Relaxed structures: Pnma GeSe(100) on I222 Ag2BaSnSe4(001)

6 cells of GeSe(100) on 2 of Ag2BaSnSe4(001), with [010] along [010]; the film is strained by +4.1% and −1.2% in the plane and −0.8% along its normal. The learned potential PET-MAD placed the film on the substrate, for up to three pairs of terminations. DFT then relaxed up to 6 Å on each side of the interface, with the rest of the substrate held and the rest of the film rigid, and the same atoms of each slab alone.

The interface (24 Ag, 12 Ba, 60 Ge, 108 Se and 12 Sn atoms), relaxed in r2SCAN+rVV10:
216
Lattice="0 7.4785 0 -14.2779 0 0 0 0 64.8" pbc="T T F"
Se -9.142 1.505 6.78
Se -2.003 1.505 6.78
Se -12.293 5.999 6.778
Se -5.154 5.999 6.778
Ag -7.148 0.016 6.93
Ag -0.009 0.016 6.93
Sn -10.715 0.009 8.104
Sn -3.577 0.009 8.104
Ba -7.142 3.743 8.391
Ba -0.003 3.743 8.391
Se -9.286 6.001 9.647
Se -2.147 6.001 9.647
Se -12.136 1.494 9.658
Se -4.997 1.494 9.658
Ag -7.138 0.003 9.854
Ag 0.001 0.003 9.854
Ag -10.707 3.747 10.893
Ag -3.568 3.747 10.893
Se -8.602 2.244 10.987
Se -1.463 2.244 10.987
Se -12.82 5.241 10.986
Se -5.681 5.241 10.986
Ba -10.708 0 12.42
Ba -3.57 0 12.42
Sn -7.139 3.739 12.42
Sn 0 3.739 12.42
Se -12.813 2.261 13.873
Se -5.674 2.261 13.873
Ag -10.708 3.739 13.912
Ag -3.57 3.739 13.912
Se -8.604 5.218 13.873
Se -1.465 5.218 13.873
Ag -7.139 0 15.103
Ag 0 0 15.103
Se -9.244 1.479 15.142
Se -2.105 1.479 15.142
Se -12.173 6 15.142
Se -5.034 6 15.142
Sn -10.708 0 16.595
Sn -3.57 0 16.595
Ba -7.139 3.739 16.595
Ba 0 3.739 16.595
Se -12.173 1.479 18.047
Se -5.034 1.479 18.047
Se -9.244 6 18.047
Se -2.105 6 18.047
Ag -7.139 0 18.086
Ag 0 0 18.086
Se -8.604 2.261 19.317
Se -1.465 2.261 19.317
Ag -10.708 3.739 19.277
Ag -3.57 3.739 19.277
Se -12.813 5.218 19.317
Se -5.674 5.218 19.317
Ba -10.708 0 20.769
Ba -3.57 0 20.769
Sn -7.139 3.739 20.769
Sn 0 3.739 20.769
Se -12.813 2.261 22.222
Se -5.674 2.261 22.222
Se -8.604 5.218 22.222
Se -1.465 5.218 22.222
Ag -10.708 3.739 22.261
Ag -3.57 3.739 22.261
Ag -7.139 0 23.452
Ag 0 0 23.452
Se -9.244 1.479 23.491
Se -2.105 1.479 23.491
Se -12.173 6 23.491
Se -5.034 6 23.491
Sn -10.708 0 24.944
Sn -3.57 0 24.944
Ba -7.139 3.739 24.944
Ba 0 3.739 24.944
Se -12.166 1.489 26.386
Se -5.028 1.486 26.385
Se -9.253 5.987 26.386
Se -2.108 5.994 26.386
Ag -14.276 0.004 26.462
Ag -7.145 0.002 26.461
Ag -3.544 3.723 27.605
Se -8.611 2.263 27.674
Ag -10.738 3.747 27.687
Se -5.673 5.212 27.674
Se -12.847 5.252 27.742
Se -1.425 2.229 27.75
Ba -10.676 0.005 29.021
Ba -3.603 7.463 29.029
Sn -7.137 3.733 29.156
Sn -0.01 3.758 29.228
Se -5.648 2.209 30.513
Se -12.644 2.264 30.498
Se -1.623 5.221 30.533
Se -8.621 5.291 30.511
Ag -3.617 3.688 30.599
Ag -10.643 3.801 30.713
Ge -8.226 2.584 33.381
Ge -13.159 2.607 33.522
Ge -3.437 2.641 33.534
Ge -13.12 6.331 33.468
Ge -3.415 6.305 33.502
Ge -8.315 6.361 33.518
Se -11.393 0.729 33.623
Se -11.373 4.472 33.646
Se -6.527 0.714 33.72
Se -1.748 0.739 33.725
Se -6.574 4.495 33.662
Se -1.724 4.464 33.938
Se -8.943 2.597 35.84
Se -4.195 6.341 35.915
Se -4.209 2.607 35.956
Se -13.641 6.346 35.968
Se -8.969 6.339 35.991
Ge -10.686 0.747 36.111
Se -13.651 2.593 36.088
Ge -10.669 4.449 36.137
Ge -5.939 4.479 36.142
Ge -5.925 0.725 36.188
Ge -1.089 0.731 36.244
Ge -1.069 4.474 36.403
Ge -11.839 2.61 38.938
Ge -7.08 2.61 38.938
Ge -2.321 2.61 38.938
Ge -11.839 6.349 38.938
Ge -7.08 6.349 38.938
Ge -2.321 6.349 38.938
Se -13.546 0.733 39.236
Se -8.786 0.733 39.236
Se -4.027 0.733 39.236
Se -13.546 4.472 39.236
Se -8.786 4.472 39.236
Se -4.027 4.472 39.236
Se -11.166 2.606 41.417
Se -6.406 2.606 41.417
Se -1.647 2.606 41.417
Se -11.166 6.345 41.417
Se -6.406 6.345 41.417
Se -1.647 6.345 41.417
Ge -14.219 0.741 41.716
Ge -9.46 0.741 41.716
Ge -4.701 0.741 41.716
Ge -14.219 4.48 41.716
Ge -9.46 4.48 41.716
Ge -4.701 4.48 41.716
Ge -13.037 2.595 44.346
Ge -8.278 2.595 44.346
Ge -3.518 2.595 44.346
Ge -13.037 6.334 44.346
Ge -8.278 6.334 44.346
Ge -3.518 6.334 44.346
Se -11.334 0.732 44.644
Se -6.575 0.732 44.644
Se -1.815 0.732 44.644
Se -11.334 4.471 44.644
Se -6.575 4.471 44.644
Se -1.815 4.471 44.644
Se -13.713 2.601 46.825
Se -8.954 2.601 46.825
Se -4.194 2.601 46.825
Se -13.713 6.34 46.825
Se -8.954 6.34 46.825
Se -4.194 6.34 46.825
Ge -10.66 0.724 47.122
Ge -5.901 0.724 47.122
Ge -1.142 0.724 47.122
Ge -10.66 4.463 47.122
Ge -5.901 4.463 47.122
Ge -1.142 4.463 47.122
Ge -11.839 2.61 49.757
Ge -7.08 2.61 49.757
Ge -2.321 2.61 49.757
Ge -11.839 6.349 49.757
Ge -7.08 6.349 49.757
Ge -2.321 6.349 49.757
Se -13.546 0.733 50.055
Se -8.786 0.733 50.055
Se -4.027 0.733 50.055
Se -13.546 4.472 50.055
Se -8.786 4.472 50.055
Se -4.027 4.472 50.055
Se -11.166 2.606 52.237
Se -6.406 2.606 52.237
Se -1.647 2.606 52.237
Se -11.166 6.345 52.237
Se -6.406 6.345 52.237
Se -1.647 6.345 52.237
Ge -14.219 0.741 52.535
Ge -9.46 0.741 52.535
Ge -4.701 0.741 52.535
Ge -14.219 4.48 52.535
Ge -9.46 4.48 52.535
Ge -4.701 4.48 52.535
Ge -13.037 2.613 55.283
Ge -8.278 2.613 55.283
Ge -3.519 2.613 55.283
Ge -13.037 6.352 55.283
Ge -8.278 6.352 55.283
Ge -3.519 6.352 55.283
Se -11.321 0.742 55.533
Se -6.562 0.742 55.533
Se -1.803 0.742 55.533
Se -11.321 4.481 55.533
Se -6.562 4.481 55.533
Se -1.803 4.481 55.533
Se -13.714 2.611 57.741
Se -8.955 2.611 57.741
Se -4.196 2.611 57.741
Se -13.714 6.35 57.741
Se -8.955 6.35 57.741
Se -4.196 6.35 57.741
Ge -10.674 0.741 57.989
Ge -5.915 0.741 57.989
Ge -1.155 0.741 57.989
Ge -10.674 4.48 57.989
Ge -5.915 4.48 57.989
Ge -1.155 4.48 57.989

The strained slab of Pnma GeSe(100) alone (60 Ge and 60 Se atoms), relaxed in r2SCAN+rVV10:
120
Lattice="0 7.4785 0 -14.2779 0 0 0 0 38.4" pbc="T T F"
Ge -13.061 2.605 6.966
Ge -8.302 2.604 6.966
Ge -3.545 2.604 6.964
Ge -13.061 6.344 6.966
Ge -8.303 6.343 6.964
Ge -3.542 6.344 6.967
Se -11.343 0.735 7.194
Se -6.584 0.733 7.194
Se -1.825 0.737 7.194
Se -11.343 4.474 7.194
Se -6.584 4.474 7.194
Se -1.825 4.472 7.195
Se -13.711 2.605 9.42
Se -8.951 2.605 9.421
Se -4.191 2.605 9.421
Se -13.71 6.344 9.422
Se -8.951 6.344 9.42
Se -4.191 6.344 9.422
Ge -10.675 0.735 9.665
Ge -5.915 0.735 9.664
Ge -1.157 0.735 9.665
Ge -10.676 4.474 9.665
Ge -5.916 4.474 9.665
Ge -1.157 4.475 9.666
Ge -11.85 2.604 12.403
Ge -7.091 2.604 12.403
Ge -2.332 2.604 12.403
Ge -11.85 6.343 12.403
Ge -7.091 6.343 12.403
Ge -2.332 6.343 12.403
Se -13.557 0.728 12.701
Se -8.798 0.728 12.701
Se -4.038 0.728 12.701
Se -13.557 4.467 12.701
Se -8.798 4.467 12.701
Se -4.038 4.467 12.701
Se -11.177 2.6 14.883
Se -6.418 2.6 14.883
Se -1.658 2.6 14.883
Se -11.177 6.339 14.883
Se -6.418 6.339 14.883
Se -1.658 6.339 14.883
Ge -14.231 0.735 15.181
Ge -9.471 0.735 15.181
Ge -4.712 0.735 15.181
Ge -14.231 4.475 15.181
Ge -9.471 4.475 15.181
Ge -4.712 4.475 15.181
Ge -13.048 2.589 17.811
Ge -8.289 2.589 17.811
Ge -3.53 2.589 17.811
Ge -13.048 6.329 17.811
Ge -8.289 6.329 17.811
Ge -3.53 6.329 17.811
Se -11.345 0.726 18.109
Se -6.586 0.726 18.109
Se -1.827 0.726 18.109
Se -11.345 4.465 18.109
Se -6.586 4.465 18.109
Se -1.827 4.465 18.109
Se -13.724 2.595 20.291
Se -8.965 2.595 20.291
Se -4.205 2.595 20.291
Se -13.724 6.334 20.291
Se -8.965 6.334 20.291
Se -4.205 6.334 20.291
Ge -10.671 0.719 20.587
Ge -5.912 0.719 20.587
Ge -1.153 0.719 20.587
Ge -10.671 4.458 20.587
Ge -5.912 4.458 20.587
Ge -1.153 4.458 20.587
Ge -11.85 2.604 23.222
Ge -7.091 2.604 23.222
Ge -2.332 2.604 23.222
Ge -11.85 6.343 23.222
Ge -7.091 6.343 23.222
Ge -2.332 6.343 23.222
Se -13.557 0.728 23.52
Se -8.798 0.728 23.52
Se -4.038 0.728 23.52
Se -13.557 4.467 23.52
Se -8.798 4.467 23.52
Se -4.038 4.467 23.52
Se -11.177 2.6 25.702
Se -6.418 2.6 25.702
Se -1.658 2.6 25.702
Se -11.177 6.339 25.702
Se -6.418 6.339 25.702
Se -1.658 6.339 25.702
Ge -14.231 0.735 26.001
Ge -9.471 0.735 26.001
Ge -4.712 0.735 26.001
Ge -14.231 4.475 26.001
Ge -9.471 4.475 26.001
Ge -4.712 4.475 26.001
Ge -13.049 2.607 28.748
Ge -8.289 2.607 28.748
Ge -3.53 2.607 28.748
Ge -13.049 6.346 28.748
Ge -8.289 6.346 28.748
Ge -3.53 6.346 28.748
Se -11.333 0.737 28.998
Se -6.573 0.737 28.998
Se -1.814 0.737 28.998
Se -11.333 4.476 28.998
Se -6.573 4.476 28.998
Se -1.814 4.476 28.998
Se -13.726 2.605 31.206
Se -8.966 2.605 31.206
Se -4.207 2.605 31.206
Se -13.726 6.345 31.206
Se -8.966 6.345 31.206
Se -4.207 6.345 31.206
Ge -10.685 0.735 31.454
Ge -5.926 0.735 31.454
Ge -1.167 0.735 31.454
Ge -10.685 4.474 31.454
Ge -5.926 4.474 31.454
Ge -1.167 4.474 31.454
